Relaxed structures: Fd-3m YPt2(110) on Fd-3m Ge(110)

1 cell of YPt2(110) on 2 of Ge(110), with [1-10] along [001]; the film is strained by +4.8% and +4.8% in the plane and −2.9% along its normal. The learned potential PET-MAD placed the film on the substrate, for up to three pairs of terminations. DFT then relaxed up to 6 Å on each side of the interface, with the rest of the substrate held and the rest of the film rigid, and the same atoms of each slab alone.

The interface (44 Ge, 4 H, 20 Pt and 10 Y atoms), relaxed in r2SCAN+rVV10:
78
Lattice="0 5.658 0 -8.0016 0 0 0 0 48" pbc="T T F"
H -7.991 1.942 6.92
H -3.99 1.942 6.92
H -6 5.136 6.916
H -1.999 5.136 6.916
Ge -7.998 2.852 8.162
Ge -3.997 2.852 8.162
Ge -5.997 4.229 8.162
Ge -1.997 4.229 8.162
Ge -5.998 0.001 10.134
Ge -1.997 0.001 10.134
Ge -7.998 1.418 10.133
Ge -3.997 1.418 10.133
Ge -8 2.829 12.136
Ge -3.999 2.829 12.136
Ge -5.999 4.246 12.136
Ge -1.998 4.246 12.136
Ge -6.001 0 14.137
Ge -2 0 14.137
Ge -4.001 1.415 14.137
Ge 0 1.415 14.137
Ge -4.001 2.829 16.137
Ge 0 2.829 16.137
Ge -6.001 4.244 16.137
Ge -2 4.244 16.137
Ge -6.001 0 18.137
Ge -2 0 18.137
Ge -4.001 1.415 18.137
Ge 0 1.415 18.137
Ge -4.001 2.829 20.138
Ge 0 2.829 20.138
Ge -6.001 4.244 20.138
Ge -2 4.244 20.138
Ge -6.001 0 22.138
Ge -2 0 22.138
Ge -4.001 1.415 22.138
Ge 0 1.415 22.138
Ge -3.999 2.888 24.069
Ge -6.032 4.215 24.114
Ge -0.015 2.792 24.184
Ge -1.979 4.275 24.176
Ge -4.043 1.445 25.991
Ge -5.972 5.589 26.119
Ge -2.052 0.046 26.197
Ge -7.945 1.391 26.233
Ge -4.238 2.607 28.12
Ge -7.138 2.402 28.434
Ge -2.661 4.705 28.37
Ge -6.001 4.704 28.477
Pt -4.335 0.652 29.621
Pt -0.738 3.855 29.61
Y -1.514 0.881 30.682
Pt -6.714 2.037 30.903
Y -3.666 3.585 30.949
Pt -6.476 4.894 31.08
Pt -4.598 0.956 32.239
Pt -0.663 3.571 32.213
Y -7.604 0.699 33.469
Y -5.733 3.525 33.533
Pt -2.596 5.09 33.478
Pt -2.631 2.24 33.571
Pt -4.62 0.768 34.807
Pt -0.621 3.603 34.807
Y -1.679 0.769 36.117
Pt -6.622 2.184 36.114
Y -3.565 3.601 36.115
Pt -6.621 5.015 36.117
Pt -4.639 0.774 37.47
Pt -0.603 3.599 37.474
Y -7.516 0.772 38.527
Y -5.723 3.601 38.528
Pt -2.621 2.183 38.653
Pt -2.628 5.01 38.651
Pt -4.366 0.769 40.305
Pt -0.889 3.602 40.309
Pt -6.622 2.187 40.81
Pt -6.626 5.016 40.81
Y -1.532 0.774 41.071
Y -3.716 3.6 41.074

The strained slab of Fd-3m YPt2(110) alone (20 Pt and 10 Y atoms), relaxed in r2SCAN+rVV10:
30
Lattice="0 5.658 0 -8.0016 0 0 0 0 25.6" pbc="T T F"
Pt -4.108 1.512 7.136
Pt -1.138 4.342 7.143
Y -1.585 1.219 8.21
Y -3.666 4.05 8.198
Pt -6.433 2.468 8.615
Pt -6.803 5.296 8.615
Pt -4.544 0.807 9.584
Pt -0.687 3.633 9.586
Y -7.594 1.004 10.938
Y -5.641 3.833 10.939
Pt -2.691 2.358 10.958
Pt -2.538 5.186 10.954
Pt -4.613 0.866 12.193
Pt -0.614 3.701 12.193
Y -1.673 0.867 13.503
Pt -6.616 2.282 13.501
Y -3.558 3.699 13.501
Pt -6.615 5.113 13.504
Pt -4.632 0.872 14.857
Pt -0.597 3.697 14.861
Y -7.509 0.87 15.914
Y -5.716 3.699 15.915
Pt -2.614 2.281 16.039
Pt -2.622 5.107 16.038
Pt -4.359 0.867 17.692
Pt -0.882 3.7 17.695
Pt -6.616 2.285 18.197
Pt -6.619 5.114 18.196
Y -1.525 0.872 18.457
Y -3.709 3.698 18.46

The interface (44 Ge, 4 H, 20 Pt and 10 Y atoms), relaxed in r2SCAN+rVV10:
78
Lattice="0 5.658 0 -8.0016 0 0 0 0 50.4" pbc="T T F"
H -7.991 1.942 7.673
H -3.99 1.942 7.673
H -6 5.136 7.67
H -1.999 5.136 7.67
Ge -7.998 2.852 8.915
Ge -3.997 2.852 8.915
Ge -5.997 4.229 8.915
Ge -1.997 4.229 8.915
Ge -5.998 0.001 10.887
Ge -1.997 0.001 10.887
Ge -7.998 1.418 10.886
Ge -3.997 1.418 10.886
Ge -8 2.829 12.889
Ge -3.999 2.829 12.889
Ge -5.999 4.246 12.889
Ge -1.998 4.246 12.889
Ge -6.001 0 14.89
Ge -2 0 14.89
Ge -4.001 1.415 14.89
Ge 0 1.415 14.89
Ge -4.001 2.829 16.89
Ge 0 2.829 16.89
Ge -6.001 4.244 16.89
Ge -2 4.244 16.89
Ge -6.001 0 18.89
Ge -2 0 18.89
Ge -4.001 1.415 18.89
Ge 0 1.415 18.89
Ge -4.001 2.829 20.891
Ge 0 2.829 20.891
Ge -6.001 4.244 20.891
Ge -2 4.244 20.891
Ge -6.001 0 22.891
Ge -2 0 22.891
Ge -4.001 1.415 22.891
Ge 0 1.415 22.891
Ge -7.999 2.864 24.848
Ge -4.026 2.812 24.909
Ge -2.029 4.239 24.897
Ge -5.991 4.266 24.925
Ge -7.988 1.38 26.791
Ge -2.048 0.041 26.883
Ge -4.044 1.451 26.962
Ge -6.007 5.613 26.996
Ge -0.021 2.821 28.73
Ge -2.055 4.34 28.939
Ge -4.076 2.833 29.043
Ge -6.024 4.331 29.207
Pt -0.971 0.83 29.776
Y -6.167 1.204 31.037
Pt -3.28 2.212 31.307
Y -0.194 4.047 31.339
Pt -2.955 5.118 31.323
Pt -5.274 4.014 32.164
Pt -1.042 1.199 32.373
Y -4.145 0.98 33.716
Pt -7.112 2.539 33.721
Pt -7.095 5.395 33.724
Y -2.309 3.795 33.769
Pt -5.096 3.916 34.914
Pt -1.124 1.105 34.963
Pt -3.141 2.494 36.249
Y -0.084 3.912 36.25
Y -6.2 1.079 36.252
Pt -3.14 5.325 36.252
Pt -1.163 1.084 37.56
Pt -5.094 3.909 37.628
Y -4.032 1.081 38.707
Y -2.174 3.909 38.727
Pt -7.145 2.5 38.773
Pt -7.149 5.319 38.772
Pt -1.043 1.083 40.182
Pt -5.424 3.914 40.418
Pt -3.184 2.517 40.998
Pt -3.182 5.306 40.998
Y -5.974 1.08 41.361
Y -0.212 3.91 41.464
Pt -0.285 1.083 42.649

The strained slab of Fd-3m YPt2(110) alone (20 Pt and 10 Y atoms), relaxed in r2SCAN+rVV10:
30
Lattice="0 5.658 0 -8.0016 0 0 0 0 25.92" pbc="T T F"
Pt -0.343 1.148 6.56
Y -0.237 3.907 7.815
Y -6.085 1.095 7.917
Pt -3.287 2.525 8.225
Pt -3.316 5.304 8.221
Pt -5.519 3.907 8.848
Pt -1.155 1.056 9.033
Pt -7.266 2.511 10.448
Y -4.118 1.085 10.516
Y -2.254 3.917 10.468
Pt -7.237 5.324 10.457
Pt -5.199 3.9 11.633
Pt -1.262 1.074 11.651
Y -6.29 1.075 12.966
Pt -3.231 2.49 12.964
Y -0.174 3.908 12.965
Pt -3.23 5.321 12.967
Pt -1.254 1.08 14.275
Pt -5.184 3.905 14.343
Y -4.122 1.077 15.421
Y -2.264 3.905 15.442
Pt -7.235 2.497 15.488
Pt -7.239 5.315 15.486
Pt -1.133 1.079 16.896
Pt -5.515 3.91 17.133
Pt -3.274 2.513 17.713
Pt -3.272 5.303 17.713
Y -6.065 1.076 18.076
Y -0.302 3.906 18.179
Pt -0.376 1.079 19.364

The interface (44 Ge, 4 H, 20 Pt and 10 Y atoms), relaxed in r2SCAN+rVV10:
78
Lattice="0 5.658 0 -8.0016 0 0 0 0 48" pbc="T T F"
H -7.991 1.942 6.721
H -3.99 1.942 6.721
H -6 5.136 6.717
H -1.999 5.136 6.717
Ge -7.998 2.852 7.963
Ge -3.997 2.852 7.963
Ge -5.997 4.229 7.963
Ge -1.997 4.229 7.963
Ge -5.998 0.001 9.934
Ge -1.997 0.001 9.934
Ge -7.998 1.418 9.934
Ge -3.997 1.418 9.934
Ge -8 2.829 11.937
Ge -3.999 2.829 11.937
Ge -5.999 4.246 11.936
Ge -1.998 4.246 11.936
Ge -6.001 0 13.937
Ge -2 0 13.937
Ge -4.001 1.415 13.937
Ge 0 1.415 13.937
Ge -4.001 2.829 15.938
Ge 0 2.829 15.938
Ge -6.001 4.244 15.938
Ge -2 4.244 15.938
Ge -6.001 0 17.938
Ge -2 0 17.938
Ge -4.001 1.415 17.938
Ge 0 1.415 17.938
Ge -4.001 2.829 19.938
Ge 0 2.829 19.938
Ge -6.001 4.244 19.938
Ge -2 4.244 19.938
Ge -6.001 0 21.939
Ge -2 0 21.939
Ge -4.001 1.415 21.939
Ge 0 1.415 21.939
Ge -3.999 2.837 23.938
Ge -1.978 4.224 23.901
Ge -7.975 2.812 23.966
Ge -5.997 4.249 23.964
Ge -1.977 0.034 25.834
Ge -3.999 1.391 25.912
Ge -7.968 1.426 26.009
Ge -5.98 5.625 26.011
Ge -2.054 4.272 27.77
Ge -3.912 2.714 27.979
Ge -0.191 2.7 28.145
Ge -5.838 4.43 28.187
Y -0.269 5.281 29.844
Pt -3.372 1.183 29.898
Y -6.083 2.31 30.072
Pt -3.023 4.188 30.136
Pt -0.972 2.351 30.717
Pt -5.474 5.2 30.69
Pt -7.178 1.001 32.404
Y -3.925 2.532 32.398
Pt -7.185 3.849 32.387
Y -2.168 5.338 32.477
Pt -5.072 5.287 33.439
Pt -1.216 2.45 33.471
Pt -3.136 1.047 34.856
Y -6.196 2.458 34.855
Pt -3.137 3.874 34.853
Y -0.08 5.291 34.853
Pt -1.137 2.464 36.166
Pt -5.136 5.287 36.165
Pt -7.132 1.053 37.406
Y -4.097 2.461 37.407
Pt -7.142 3.884 37.407
Y -2.181 5.289 37.407
Pt -1.052 2.459 38.764
Pt -5.217 5.287 38.766
Pt -3.138 1.05 39.741
Pt -3.133 3.877 39.743
Y -6.025 2.467 40.26
Y -0.276 5.296 40.266
Pt -0.536 2.478 41.272
Pt -5.769 5.312 41.268

The strained slab of Fd-3m YPt2(110) alone (20 Pt and 10 Y atoms), relaxed in r2SCAN+rVV10:
30
Lattice="0 5.658 0 -8.0016 0 0 0 0 25.6" pbc="T T F"
Y -5.981 2.466 7.159
Y -0.195 5.295 7.159
Pt -3.09 1.052 7.374
Pt -3.084 3.881 7.374
Pt -0.836 2.463 7.917
Pt -5.339 5.292 7.916
Pt -7.082 1.056 9.547
Pt -7.095 3.885 9.547
Y -3.975 2.465 9.658
Y -2.198 5.294 9.657
Pt -1.116 2.462 10.707
Pt -5.057 5.292 10.707
Pt -3.086 1.049 12.072
Y -6.146 2.461 12.071
Pt -3.087 3.876 12.069
Y -0.029 5.293 12.07
Pt -1.086 2.466 13.382
Pt -5.085 5.289 13.381
Pt -7.082 1.055 14.622
Y -4.046 2.464 14.624
Pt -7.091 3.886 14.623
Y -2.131 5.292 14.624
Pt -1.001 2.462 15.98
Pt -5.167 5.29 15.982
Pt -3.088 1.053 16.957
Pt -3.082 3.879 16.959
Y -5.975 2.469 17.476
Y -0.225 5.298 17.482
Pt -0.485 2.48 18.488
Pt -5.718 5.315 18.485
